Relaxed point defects in ZnZr8N4 (I4/m)

Each is one defect in a periodic cell, named by the atoms that it adds and removes. Nearby atoms may have rearranged, and its site needn't be the most stable one. Unless it was free, the lattice is the bulk crystal's, which may come from another functional.

One interstitial O atom (N20OZn5Zr40), relaxed in r2SCAN with the lattice free:
66
Lattice="-0.1192 11.1776 0 -5.6714 -5.5281 -8.2245 -0.2384 22.3552 16.449" pbc="T T T"
Zr -5.367 9.308 -4.96
N -4.019 2.098 -4.938
Zr -4.095 0.489 -3.258
Zr -4.058 3.653 -3.315
Zr -3.671 7.171 -3.307
N -3.77 9.464 -3.278
Zr -1.761 1.994 -1.649
N -4.018 2.16 -1.649
Zr -1.802 5.145 -1.649
N -2.163 7.358 -1.649
Zr -5.345 9.17 -1.649
Zr -2.228 9.629 -1.649
N -1.799 3.533 -0.007
Zr -3.671 7.171 0.009
Zr -0.561 7.489 -0.019
N -3.77 9.464 -0.02
Zn -0.129 11.174 0.013
Zr -4.215 11.667 -0.04
Zr -4.178 14.83 0.017
Zr -1.797 5.147 1.631
N -2.164 7.362 1.644
Zr -2.257 9.63 1.624
Zr -1.876 13.181 1.628
N -4.138 13.276 1.64
Zr -5.367 9.308 1.662
Zn -0.129 11.174 3.248
Zr -0.562 7.511 3.264
N -3.766 9.458 3.282
Zr -4.132 11.672 3.295
N -1.911 14.721 3.287
Zr -4.173 14.816 3.299
Zr -3.792 18.367 3.302
Zr -2.258 9.648 4.917
Zr -1.871 13.167 4.91
N -4.13 13.286 4.934
N -2.278 18.533 4.946
Zr -5.488 20.508 4.946
Zr -1.834 16.33 4.967
Zn -0.129 11.174 6.575
N -1.911 14.659 6.575
Zr -4.168 14.825 6.575
O -0.189 16.763 6.576
Zr -3.82 18.369 6.575
Zr -0.704 18.827 6.576
N -3.885 20.639 6.576
Zr -4.247 22.852 6.576
Zr -1.871 13.167 8.241
Zr -1.834 16.33 8.184
N -2.278 18.533 8.205
Zr -5.488 20.508 8.205
Zr -2.377 20.826 8.234
N -4.249 24.464 8.217
Zr -3.792 18.367 9.849
Zr -0.682 18.689 9.887
N -3.885 20.635 9.869
Zn -0.248 22.351 9.903
Zr -4.251 22.85 9.856
N -2.03 25.899 9.864
Zr -4.292 25.994 9.852
N -2.283 18.539 11.507
Zr -2.376 20.808 11.527
Zr -1.995 24.358 11.523
Zr -2.036 27.503 11.52
Zn -0.248 22.351 13.138
Zr -0.68 18.667 13.17
N -2.037 25.888 13.158
